Relaxed crystal structures

Y2PaRu2 (C2/c), relaxed in r2SCAN:
{"group": "C2/c", "cell": {"a": 10.114, "b": 5.926, "c": 7.813, "beta": 100.8}, "sites": [["Y", "8f", 0.1522, 0.1229, 0.1512], ["Pa", "4e", 0, 0.6289, 0.25], ["Ru", "8f", 0.1263, 0.3723, 0.5174]]}

Y2PaRu2 (Immm), relaxed in r2SCAN:
{"group": "Immm", "cell": {"a": 4.142, "b": 5.862, "c": 9.429}, "sites": [["Pa", "2a", 0, 0, 0], ["Ru", "4h", 0.5, 0.2497, 0], ["Y", "4j", 0.5, 0, 0.3065]]}

Y2Co2Al (Immm), relaxed in r2SCAN:
{"group": "Immm", "cell": {"a": 4.27, "b": 5.097, "c": 8.786}, "sites": [["Al", "2a", 0, 0, 0], ["Co", "4h", 0.5, 0.2643, 0], ["Y", "4j", 0.5, 0, 0.3042]]}

Y2Mg2Ru (I4/mmm), relaxed in r2SCAN:
{"group": "I4/mmm", "cell": {"a": 3.443, "c": 20.013}, "sites": [["Ru", "2a", 0, 0, 0], ["Y", "4e", 0, 0, 0.4183], ["Mg", "4e", 0, 0, 0.2042]]}

Y2NbRu2 (C2/c), relaxed in r2SCAN:
{"group": "C2/c", "cell": {"a": 10.019, "b": 5.823, "c": 7.477, "beta": 101.78}, "sites": [["Y", "8f", 0.1475, 0.1231, 0.1454], ["Nb", "4e", 0, 0.5971, 0.25], ["Ru", "8f", 0.1356, 0.3519, 0.5025]]}

Y2PaRh2 (C2/c), relaxed in PBEsol:
{"group": "C2/c", "cell": {"a": 10.872, "b": 6.027, "c": 7.124, "beta": 100.78}, "sites": [["Y", "8f", 0.1519, 0.1131, 0.1479], ["Pa", "4e", 0, 0.5939, 0.25], ["Rh", "8f", 0.1453, 0.3628, 0.5145]]}

Y2PaFe2 (C2/c), relaxed in r2SCAN:
{"group": "C2/c", "cell": {"a": 9.852, "b": 5.83, "c": 7.687, "beta": 100.7}, "sites": [["Y", "8f", 0.1523, 0.114, 0.1498], ["Pa", "4e", 0, 0.6101, 0.25], ["Fe", "8f", 0.1148, 0.3886, 0.5122]]}

Y2PaTc2 (C2/c), relaxed in PBEsol:
{"group": "C2/c", "cell": {"a": 9.826, "b": 5.822, "c": 7.963, "beta": 101.24}, "sites": [["Y", "8f", 0.1522, 0.1226, 0.1496], ["Pa", "4e", 0, 0.6191, 0.25], ["Tc", "8f", 0.1283, 0.3696, 0.5122]]}

Y2ThRu2 (C2/c), relaxed in r2SCAN:
{"group": "C2/c", "cell": {"a": 10.342, "b": 5.864, "c": 8.002, "beta": 102.9}, "sites": [["Y", "8f", 0.1534, 0.1264, 0.1499], ["Th", "4e", 0, 0.6203, 0.25], ["Ru", "8f", 0.1389, 0.3582, 0.5124]]}

Y2ScRu2 (C2/c), relaxed in PBEsol:
{"group": "C2/c", "cell": {"a": 10.172, "b": 5.555, "c": 7.713, "beta": 105.18}, "sites": [["Y", "8f", 0.1501, 0.1349, 0.1466], ["Sc", "4e", 0, 0.6087, 0.25], ["Ru", "8f", 0.1388, 0.3514, 0.5132]]}

Y2PaRu2 (Fdd2), relaxed in r2SCAN:
{"group": "Fdd2", "cell": {"a": 10.286, "b": 15.099, "c": 5.902}, "sites": [["Pa", "8a", 0, 0, 0], ["Ru", "16b", 0.1578, 0.117, 0.9736], ["Y", "16b", 0.1692, 0.0482, 0.498]]}

Y2NbRu2 (Fdd2), relaxed in r2SCAN:
{"group": "Fdd2", "cell": {"a": 10.374, "b": 14.431, "c": 5.714}, "sites": [["Nb", "8a", 0, 0, 0], ["Ru", "16b", 0.17, 0.1243, 1.0006], ["Y", "16b", 0.1688, 0.0478, 0.5065]]}

Y2PaCo2 (C2/c), relaxed in PBEsol:
{"group": "C2/c", "cell": {"a": 10.221, "b": 5.973, "c": 6.779, "beta": 99.93}, "sites": [["Y", "8f", 0.152, 0.1064, 0.1471], ["Pa", "4e", 0, 0.5763, 0.25], ["Co", "8f", 0.1446, 0.3542, 0.5133]]}

Y2Rh2Sn (P4/mbm), relaxed in r2SCAN:
{"group": "P4/mbm", "cell": {"a": 7.441, "c": 3.785}, "sites": [["Y", "4h", 0.1697, 0.6697, 0.5], ["Rh", "4g", 0.3647, 0.8647, 0], ["Sn", "2a", 0, 0, 0]]}
